Relaxed surfaces of C3Be7B2 (P63mc)

Miller indices refer to the conventional cell with roughly a = 3.0 Å, c = 19.8 Å. A slab's termination, or an adsorbate's site, needn't be the most stable one. Unless it was free, the lattice is the bulk crystal's, which may come from another functional.

A (0001) slab (4 B, 14 Be and 6 C atoms), relaxed in r2SCAN with the first 12 atoms held:
24
Lattice="3.0312 0 0 -1.5156 2.6251 0 0 0 32.5137" pbc="T T F"
Be 0 0 11.778
C 1.516 0.875 12.479
Be 0 1.75 13.002
B 1.516 0.875 14.302
B 0 1.75 14.894
Be 0 0 15.445
Be 0 1.75 17.069
C 1.516 0.875 17.779
Be 0 0 18.285
Be 1.516 0.875 19.608
C 0 0 20.311
Be 0 1.75 20.837
Be 1.516 0.875 6.9
C 0 1.75 7.402
Be 0 0 8.003
Be 0 1.75 9.294
C 0 0 9.938
Be 1.516 0.875 10.528
Be 0 0 22.153
C 0 1.75 22.806
Be 1.516 0.875 23.375
B 0 1.75 24.745
B 1.516 0.875 25.257
Be 0 0 25.881

A (20-23) slab (32 B, 112 Be and 48 C atoms), relaxed in r2SCAN with the first 99 atoms held:
192
Lattice="3.0312 0 0 1.5156 41.5193 0 0 0 27.1742" pbc="T T F"
C 1.516 41.263 10.947
B 1.516 14.478 11.004
C 3.031 28.343 11.006
Be 3.031 1.566 11.063
Be 3.031 30.168 11.121
C 1.516 17.949 11.224
Be 3.031 5.226 11.295
Be 1.516 19.774 11.34
Be 3.031 33.913 11.359
Be 3.031 8.06 11.474
B 3.031 35.802 11.478
C 3.031 10.082 11.602
Be 1.516 23.52 11.577
Be 3.031 37.972 11.616
Be 3.031 11.904 11.718
B 1.516 25.408 11.697
Be 1.516 27.579 11.834
Be 1.516 0.214 11.854
Be 3.031 15.564 11.95
C 1.516 2.21 11.981
B 1.516 4.029 12.096
Be 3.031 18.399 12.129
Be 1.516 31.339 12.072
C 1.516 33.336 12.199
C 1.516 7.5 12.316
C 3.031 20.42 12.257
B 1.516 35.155 12.314
Be 1.516 9.325 12.431
Be 3.031 22.243 12.373
C 1.516 38.626 12.534
Be 3.031 25.902 12.605
Be 1.516 40.451 12.65
Be 1.516 13.071 12.669
B 1.516 14.959 12.788
Be 3.031 28.737 12.784
Be 3.031 2.677 12.887
Be 1.516 17.13 12.926
C 3.031 30.759 12.912
B 3.031 4.565 13.006
Be 3.031 32.581 13.028
Be 3.031 6.736 13.144
Be 1.516 20.89 13.164
C 1.516 22.887 13.29
Be 3.031 36.24 13.26
Be 3.031 10.497 13.382
B 1.516 24.706 13.406
Be 3.031 39.075 13.439
C 3.031 12.493 13.509
B 3.031 14.312 13.624
C 1.516 28.177 13.626
C 3.031 41.097 13.567
Be 1.516 1.4 13.683
Be 1.516 30.002 13.741
C 3.031 17.783 13.844
Be 1.516 5.06 13.915
Be 3.031 19.608 13.96
Be 1.516 33.748 13.978
Be 1.516 7.894 14.094
B 1.516 35.636 14.098
C 1.516 9.916 14.222
Be 3.031 23.354 14.197
Be 1.516 37.806 14.236
Be 1.516 11.738 14.338
B 3.031 25.242 14.316
Be 3.031 0.048 14.474
Be 3.031 27.413 14.454
C 3.031 2.044 14.6
Be 1.516 15.398 14.57
B 3.031 3.863 14.716
Be 1.516 18.233 14.749
Be 3.031 31.173 14.692
C 3.031 33.17 14.819
C 3.031 7.334 14.936
C 1.516 20.254 14.877
B 3.031 34.989 14.934
Be 1.516 22.077 14.993
Be 3.031 9.159 15.051
Be 1.516 25.736 15.225
C 3.031 38.46 15.154
Be 3.031 12.905 15.288
Be 3.031 40.285 15.269
B 3.031 14.793 15.408
Be 1.516 28.571 15.404
Be 1.516 2.511 15.507
Be 3.031 16.964 15.546
C 1.516 30.593 15.532
B 1.516 4.399 15.626
Be 1.516 32.415 15.648
Be 1.516 6.57 15.764
Be 3.031 20.724 15.784
C 3.031 22.721 15.91
Be 1.516 36.075 15.879
Be 1.516 10.331 16.002
B 3.031 24.54 16.026
C 1.516 12.327 16.129
Be 1.516 38.909 16.059
B 1.516 14.146 16.244
C 3.031 28.011 16.245
C 1.516 40.931 16.187
Be 3.031 38.57 6.617
C 1.516 38.991 7.236
Be 3.031 16.361 7.276
Be 1.516 13.515 7.524
Be 1.516 40.782 7.5
B 1.516 15.422 7.602
Be 1.516 17.477 7.942
C 3.031 12.89 8.239
Be 3.031 10.914 8.256
B 3.031 14.701 8.348
Be 3.031 39.483 8.32
C 3.031 41.428 8.304
Be 1.516 1.678 8.529
C 3.031 18.137 8.496
Be 3.031 19.963 8.773
C 1.516 10.302 8.933
Be 1.516 34.099 8.916
Be 1.516 8.307 8.973
B 1.516 35.95 8.962
Be 1.516 37.978 9.02
Be 1.516 12.114 9.058
Be 3.031 0.389 9.223
C 3.031 2.391 9.301
Be 1.516 15.721 9.42
Be 1.516 18.66 9.526
B 3.031 35.279 9.495
C 1.516 20.592 9.581
Be 3.031 31.549 9.577
C 3.031 33.414 9.582
B 3.031 3.984 9.727
C 3.031 7.734 9.671
Be 3.031 9.502 9.788
Be 1.516 22.395 9.837
C 3.031 38.807 9.934
Be 3.031 13.25 10.061
Be 3.031 40.612 10.087
Be 1.516 2.833 10.243
B 3.031 15.137 10.198
B 1.516 4.683 10.303
Be 1.516 28.927 10.325
C 1.516 30.9 10.277
Be 1.516 6.844 10.352
Be 3.031 17.261 10.35
Be 1.516 32.707 10.391
Be 3.031 21.088 10.524
C 3.031 23.094 10.612
Be 1.516 36.47 10.673
Be 1.516 10.677 10.763
Be 1.516 39.226 10.8
C 1.516 12.683 10.886
B 3.031 24.7 11.071
Be 3.031 1.242 16.338
Be 3.031 29.841 16.324
Be 3.031 4.896 16.447
C 1.516 17.68 16.451
Be 1.516 19.443 16.606
Be 3.031 33.571 16.603
Be 3.031 37.429 16.608
Be 3.031 7.829 16.721
Be 3.031 11.539 16.837
Be 1.516 23.193 16.801
B 3.031 35.427 16.814
C 3.031 9.727 16.889
B 1.516 25.084 16.911
Be 1.516 27.214 17.028
Be 3.031 41.459 16.977
Be 3.031 18.117 17.215
C 1.516 1.889 17.258
Be 1.516 31.012 17.333
B 1.516 34.642 17.296
B 1.516 3.739 17.378
C 1.516 33.014 17.5
Be 1.516 9.017 17.621
C 3.031 20.121 17.552
C 1.516 7.173 17.674
Be 3.031 21.937 17.653
Be 3.031 25.553 17.759
Be 3.031 2.435 18.04
Be 3.031 28.498 18.012
Be 3.031 6.435 18.136
B 3.031 4.346 18.211
C 3.031 30.417 18.205
Be 3.031 32.214 18.18
Be 1.516 20.641 18.303
C 1.516 22.607 18.566
Be 1.516 5.223 18.685
B 1.516 24.419 18.691
Be 1.516 29.684 18.932
C 1.516 27.85 18.97
Be 3.031 23.132 19.353
Be 3.031 27.114 19.431
B 3.031 25.039 19.524
Be 1.516 25.919 19.982
